Relaxed structures: Pnma NaMgF3(001) on Pnma GdAlO3(001)

1 cell of NaMgF3(001) on 1 of GdAlO3(001), with [100] along [100]; the film is strained by −2.0% and −3.0% in the plane and +2.2% along its normal. The learned potential PET-MAD placed the film on the substrate, for up to three pairs of terminations. DFT then relaxed up to 6 Å on each side of the interface, with the rest of the substrate held and the rest of the film rigid, and the same atoms of each slab alone.

The interface (14 Al, 42 F, 14 Gd, 14 Mg, 14 Na and 42 O atoms), relaxed in r2SCAN+rVV10:
140
Lattice="5.2782 0 0 0 7.4027 0 0 0 50.4" pbc="T T F"
O 1.695 0.127 7.059
O 1.694 3.576 7.058
O 5.275 5.552 7.601
Gd 2.723 1.854 7.892
Gd 2.411 5.554 7.858
Al 0.14 3.751 8.028
Al 0.14 7.353 8.028
O 5.061 1.851 8.104
O 3.755 3.978 8.988
O 3.757 7.125 8.99
O 1.065 3.982 9.575
O 1.066 7.119 9.574
O 2.49 1.85 10.106
Al 2.64 0.002 10.535
Al 2.64 3.698 10.535
Gd 4.994 5.552 10.467
Gd 0.226 1.851 10.603
O 2.766 5.551 10.96
O 4.163 0.331 11.624
O 4.163 3.369 11.624
O 1.548 0.32 12.068
O 1.548 3.381 12.068
O 0.082 5.552 12.732
Al 0 0 13.129
Gd 2.854 1.851 13.08
Al 0 3.701 13.129
Gd 2.424 5.552 13.179
O 5.196 1.851 13.526
O 3.769 4.001 14.247
O 3.769 7.103 14.247
O 1.13 4.001 14.618
O 1.13 7.103 14.618
O 2.557 1.851 15.34
Al 2.639 0 15.736
Al 2.639 3.701 15.736
Gd 5.063 5.552 15.687
Gd 0.215 1.851 15.786
O 2.721 5.552 16.133
O 4.148 0.3 16.854
O 4.148 3.401 16.854
O 1.509 0.3 17.226
O 1.509 3.401 17.226
O 0.082 5.552 17.947
Al 0 0 18.344
Gd 2.854 1.851 18.294
Al 0 3.701 18.344
Gd 2.424 5.552 18.393
O 5.196 1.851 18.741
O 3.761 3.995 19.445
O 3.761 7.108 19.445
O 1.129 3.995 19.837
O 1.129 7.109 19.837
O 2.549 1.851 20.581
Al 2.64 3.704 20.94
Gd 5.069 5.552 20.902
Al 2.64 7.401 20.94
Gd 0.238 1.851 21.022
O 2.731 5.552 21.317
O 4.161 0.28 22.02
O 4.161 3.421 22.02
O 1.523 0.26 22.477
O 1.523 3.442 22.477
O 0.097 5.552 23.176
Gd 2.906 1.851 23.482
Gd 2.485 5.552 23.548
Al 5.22 0.005 23.553
Al 5.22 3.697 23.553
O 5.24 1.851 23.893
O 3.697 3.921 24.589
O 3.697 7.183 24.589
F 1.082 4.092 25.085
F 1.081 7.012 25.085
F 2.366 1.851 25.752
Na 4.98 5.552 26.134
Na 0.142 1.851 26.198
Mg 2.683 0.009 26.277
Mg 2.683 3.692 26.277
F 2.752 5.552 26.762
F 4.204 0.412 27.399
F 4.204 3.288 27.399
F 1.579 0.36 27.86
F 1.579 3.341 27.86
F 0.14 5.552 28.387
Na 2.893 1.85 28.931
Mg 0.014 0 28.97
Mg 0.014 3.701 28.97
Na 2.393 5.551 29
F 5.148 1.85 29.529
F 3.718 4.084 30.067
F 3.718 7.02 30.067
F 1.083 4.092 30.571
F 1.083 7.011 30.57
F 2.49 1.85 31.135
Na 5.027 5.552 31.625
Mg 2.651 -0.001 31.675
Na 0.275 1.85 31.725
Mg 2.651 3.701 31.676
F 2.812 5.552 32.216
F 4.224 0.382 32.763
F 4.224 3.318 32.764
F 1.585 0.381 33.279
F 1.586 3.319 33.281
F 0.173 5.552 33.826
Na 2.914 1.85 34.317
Mg 0.011 0 34.366
Mg 0.012 3.701 34.367
Na 2.387 5.551 34.417
F 5.128 1.85 34.908
F 3.716 4.083 35.454
F 3.716 7.02 35.456
F 1.076 4.08 35.973
F 1.077 7.022 35.971
F 2.49 1.85 36.518
Na 5.027 5.552 37.008
Mg 2.651 -0.001 37.059
Na 0.275 1.85 37.108
Mg 2.651 3.701 37.059
F 2.812 5.552 37.599
F 4.224 0.382 38.146
F 4.224 3.318 38.147
F 1.57 0.377 38.672
F 1.57 3.324 38.673
F 0.151 5.553 39.253
Mg 5.272 0.003 39.776
Na 2.843 1.849 39.777
Mg 5.273 3.7 39.776
Na 2.364 5.552 39.755
F 5.094 1.851 40.329
F 3.614 4.013 40.758
F 3.615 7.091 40.76
F 1.066 4.001 41.414
F 1.067 7.108 41.415
Mg 2.736 3.779 42.44
Mg 2.736 7.328 42.442
F 2.353 1.852 42.467
Na 0.051 1.854 42.581
Na 0.053 5.555 42.856
F 2.348 5.553 43.131
F 4.351 0.073 43.405
F 4.351 3.633 43.404

The strained slab of Pnma NaMgF3(001) alone (42 F, 14 Mg and 14 Na atoms), relaxed in r2SCAN+rVV10:
70
Lattice="5.2782 0 0 0 7.4027 0 0 0 32" pbc="T T F"
F 0.96 3.772 6.97
F 0.959 7.327 6.971
F 2.956 1.849 7.233
Na 5.254 1.849 7.484
Na 5.253 5.549 7.78
Mg 2.575 0.076 7.921
Mg 2.576 3.622 7.921
F 2.949 5.55 7.926
F 4.239 0.304 8.955
F 4.24 3.393 8.954
F 1.696 0.312 9.61
F 1.696 3.384 9.61
F 0.218 5.55 10.036
Na 2.943 1.848 10.612
Mg 0.037 3.7 10.586
Na 2.462 5.55 10.594
Mg 0.037 7.4 10.586
F 5.153 1.848 11.114
F 3.739 4.079 11.693
F 3.738 7.021 11.692
F 1.082 4.072 12.224
F 1.082 7.027 12.224
F 2.503 1.848 12.769
Mg 2.665 3.699 13.31
Na 5.04 5.55 13.259
Mg 2.664 7.4 13.31
Na 0.289 1.848 13.359
F 2.826 5.549 13.85
F 4.238 0.38 14.397
F 4.238 3.316 14.398
F 1.599 0.379 14.913
F 1.599 3.317 14.915
F 0.187 5.549 15.46
Na 2.927 1.848 15.951
Mg 0.026 3.699 16.002
Mg 0.025 7.4 16
Na 2.401 5.549 16.052
F 5.141 1.848 16.542
F 3.73 4.081 17.088
F 3.73 7.017 17.09
F 1.09 4.078 17.607
F 1.091 7.02 17.605
F 2.503 1.848 18.152
Na 5.04 5.55 18.642
Na 0.289 1.848 18.743
Mg 2.665 3.699 18.693
Mg 2.664 7.4 18.693
F 2.826 5.549 19.234
F 4.238 0.38 19.78
F 4.238 3.316 19.781
F 1.583 0.375 20.306
F 1.584 3.322 20.307
F 0.164 5.551 20.887
Mg 0.008 0.001 21.41
Na 2.856 1.847 21.412
Mg 0.008 3.697 21.41
Na 2.378 5.55 21.389
F 5.107 1.849 21.964
F 3.628 4.011 22.392
F 3.628 7.089 22.394
F 1.079 3.999 23.048
F 1.081 7.106 23.049
F 2.366 1.85 24.101
Mg 2.749 3.777 24.075
Mg 2.75 7.326 24.076
Na 0.065 1.852 24.215
Na 0.066 5.553 24.49
F 2.361 5.551 24.765
F 4.364 0.071 25.039
F 4.364 3.631 25.038

The interface (14 Al, 42 F, 14 Gd, 14 Mg, 14 Na and 42 O atoms), relaxed in r2SCAN+rVV10:
140
Lattice="5.2782 0 0 0 7.4027 0 0 0 50.4" pbc="T T F"
O 3.378 0.113 6.919
O 1.691 3.63 6.99
O 0.135 5.649 7.509
Gd 2.456 5.678 7.828
Gd 2.731 1.985 7.887
Al 4.938 7.352 7.949
Al 0.186 3.82 7.981
O 5.171 1.842 8.114
O 3.771 4.01 8.868
O 3.861 6.978 9.304
O 1.198 7.168 9.295
O 1.074 3.962 9.561
O 2.558 1.867 10.116
Gd 5.085 5.562 10.51
Gd 0.225 1.841 10.558
Al 2.645 3.71 10.551
Al 2.641 7.399 10.558
O 2.719 5.529 11.001
O 4.194 3.397 11.598
O 4.126 0.362 11.71
O 1.488 0.312 12.002
O 1.554 3.372 12.079
O 0.082 5.552 12.747
Al 0 0 13.144
Gd 2.854 1.851 13.094
Al 0 3.701 13.144
Gd 2.424 5.552 13.193
O 5.196 1.851 13.541
O 3.769 4.001 14.262
O 3.769 7.103 14.262
O 1.13 4.001 14.633
O 1.13 7.103 14.633
O 2.557 1.851 15.354
Gd 5.063 5.552 15.701
Al 2.639 0 15.751
Gd 0.215 1.851 15.801
Al 2.639 3.701 15.751
O 2.721 5.552 16.148
O 4.148 0.3 16.869
O 4.148 3.401 16.869
O 1.509 0.3 17.24
O 1.509 3.401 17.24
O 0.082 5.552 17.961
Gd 2.854 1.851 18.308
Al 0 0 18.358
Al 0 3.701 18.358
Gd 2.424 5.552 18.408
O 5.196 1.851 18.755
O 3.756 4.008 19.46
O 3.796 7.109 19.515
O 1.145 7.089 19.808
O 1.109 3.979 19.875
O 2.59 1.857 20.572
Al 2.616 0.008 20.949
Gd 5.075 5.552 20.946
Gd 0.159 1.847 21.032
Al 2.636 3.691 20.966
O 2.685 5.548 21.336
O 4.175 3.476 22.028
O 4.028 0.207 22.237
O 1.415 0.356 22.308
O 1.537 3.396 22.529
O 0.186 5.541 23.264
Al 0.134 0.05 23.588
Gd 2.775 1.81 23.626
Al 5.199 3.662 23.583
Gd 2.511 5.56 23.562
O 5.09 1.839 23.912
O 3.697 3.98 24.61
O 1.496 7.349 24.817
F 4.04 7.01 24.853
F 1.114 3.74 25.121
F 3.016 1.821 26.078
Na 0.055 5.55 26.062
Na 0.134 1.79 26.288
Mg 2.808 3.731 26.357
Mg 2.704 7.334 26.38
F 2.242 5.516 26.621
F 4.353 4.098 27.467
F 4.297 6.988 27.479
F 1.696 0.255 27.994
F 1.742 3.399 27.976
F 4.961 1.833 28.578
Na 2.79 5.514 28.969
Mg 0.086 0.016 29.068
Mg 0.115 3.643 29.055
Na 2.683 1.83 29.226
F 0.348 5.532 29.437
F 3.812 0.184 30.243
F 3.825 3.486 30.24
F 1.146 0.416 30.694
F 1.159 3.238 30.683
F 2.527 5.533 31.273
Na 5.064 1.831 31.763
Mg 2.688 3.682 31.814
Mg 2.689 7.383 31.814
Na 0.313 5.533 31.863
F 2.849 1.831 32.355
F 4.262 4.064 32.901
F 4.262 7.001 32.902
F 1.623 4.064 33.417
F 1.623 7.002 33.419
F 0.211 1.831 33.965
Mg 0.049 3.682 34.505
Na 2.951 5.532 34.455
Mg 0.05 7.383 34.506
Na 2.425 1.831 34.556
F 5.165 5.533 35.046
F 3.754 0.363 35.592
F 3.754 3.299 35.594
F 1.114 0.36 36.111
F 1.115 3.302 36.109
F 2.527 5.533 36.656
Na 5.064 1.831 37.146
Mg 2.688 3.682 37.197
Na 0.313 5.533 37.247
Mg 2.689 7.383 37.197
F 2.849 1.831 37.738
F 4.262 4.064 38.284
F 4.262 7.001 38.285
F 1.607 4.059 38.81
F 1.608 7.006 38.811
F 0.188 1.833 39.392
Na 2.402 1.832 39.893
Mg 0.032 3.686 39.914
Na 2.88 5.532 39.916
Mg 0.032 7.382 39.914
F 5.131 5.534 40.468
F 3.652 0.293 40.896
F 3.652 3.371 40.898
F 1.103 0.281 41.552
F 1.105 3.388 41.553
Mg 2.773 0.059 42.579
Mg 2.774 3.608 42.58
F 2.39 5.535 42.605
Na 0.089 5.536 42.719
Na 0.09 1.835 42.994
F 2.385 1.833 43.27
F 4.388 3.756 43.543
F 4.388 7.316 43.542
